Relaxed surfaces of Sr3AgClF3H (Imm2)

Miller indices refer to the conventional cell with roughly a = 4.1 Å, b = 4.1 Å, c = 21.7 Å. A slab's termination, or an adsorbate's site, needn't be the most stable one. Unless it was free, the lattice is the bulk crystal's, which may come from another functional.

A (001) slab (1 Ag, 1 Cl, 3 F, 1 H and 3 Sr atoms), relaxed in r2SCAN with the first 5 atoms held:
9
Lattice="4.0585 0 0 0 4.0645 0 0 0 24.0152" pbc="T T F"
F 2.029 0 10.858
F 0 2.032 10.859
Sr 0 0 12.318
H 2.029 0 13.749
F 0 2.032 13.744
Ag 0 0 7.648
Sr 2.029 2.032 9.436
Sr 2.029 2.032 15.184
Cl 0 0 16.331

A (017) slab (5 Ag, 5 Cl, 15 F, 5 H and 15 Sr atoms), relaxed in r2SCAN with the first 15 atoms held:
45
Lattice="4.0645 0 0 -2.0323 17.9917 0 0 0 27.6446" pbc="T T F"
Cl 0 12.078 12.011
Sr 2.032 9.79 12.375
F 2.032 7.296 12.472
F 2.032 2.321 12.685
Ag 2.032 15.169 12.682
Sr 0 17.843 12.815
H 0 5.697 13.721
Sr 0 3.216 13.837
F 0 0.718 13.929
Cl 0 8.874 14.502
Sr 2.032 6.586 14.865
F 2.032 4.092 14.963
Ag 2.032 11.965 15.172
F 0 17.108 15.176
Sr 0 14.639 15.306
Ag 0 3.711 7.581
F 2.032 8.72 7.73
Sr 2.032 6.344 7.988
H 0 12.155 8.618
F 0 7.154 8.938
Sr 0 9.739 8.86
Sr 2.032 13.08 9.892
F 2.032 10.519 9.989
Cl 0 15.189 9.981
Ag 0 0.372 10.091
F 2.032 5.537 10.22
Sr 2.032 3.025 10.348
H 0 8.893 11.171
F 0 3.94 11.438
Sr 0 6.446 11.394
H 0 2.451 16.237
Sr 2.032 17.951 16.24
F 2.032 15.525 16.525
Cl 0 5.533 17.05
Sr 2.032 3.381 17.324
F 2.032 0.866 17.404
Ag 2.032 8.813 17.737
F 0 13.881 17.691
Sr 0 11.326 17.817
H 2.032 17.241 18.748
Sr 2.032 14.649 18.803
F 2.032 12.268 18.954
Sr 2.032 0.084 19.62
Cl 0 2.3 19.657
F 0 15.719 19.935

A (107) slab (5 Ag, 5 Cl, 15 F, 5 H and 15 Sr atoms), relaxed in r2SCAN with the first 15 atoms held:
45
Lattice="4.0585 0 0 2.0293 18.0083 0 0 0 27.6553" pbc="T T F"
Cl 2.029 15.545 12.014
Sr 4.059 17.836 12.377
H 2.029 2.321 12.479
F 2.029 7.305 12.687
Ag 4.059 12.452 12.684
Sr 2.029 9.776 12.818
F 4.059 3.93 13.721
Sr 4.059 6.41 13.84
F 4.059 8.91 13.934
Cl 4.059 0.748 14.506
Sr 2.029 3.038 14.869
H 2.029 5.532 14.971
F 2.029 10.516 15.179
Ag 4.059 15.663 15.177
Sr 2.029 12.987 15.31
Ag 4.059 5.881 7.572
F 2.029 0.873 7.718
Sr 2.029 3.253 7.991
F 2.029 15.487 8.705
F 4.059 2.443 8.945
Sr 2.029 17.868 8.875
Sr 4.059 14.552 9.869
Cl 2.029 12.426 9.962
H 4.059 17.11 9.994
Ag 4.059 9.248 10.091
F 2.029 4.076 10.217
Sr 2.029 6.591 10.349
F 4.059 0.723 11.182
Sr 4.059 3.166 11.398
F 4.059 5.677 11.442
F 4.059 7.194 16.234
Sr 4.059 9.682 16.249
F 4.059 12.114 16.519
Cl 4.059 4.098 17.039
Sr 2.029 6.253 17.316
H 2.029 8.775 17.421
Ag 2.029 0.826 17.734
F 2.029 13.737 17.706
Sr 2.029 16.32 17.809
F 4.059 10.402 18.727
Sr 4.059 12.999 18.805
F 4.059 15.378 18.932
Cl 4.059 7.319 19.642
Sr 2.029 9.524 19.625
H 2.029 11.92 20.079
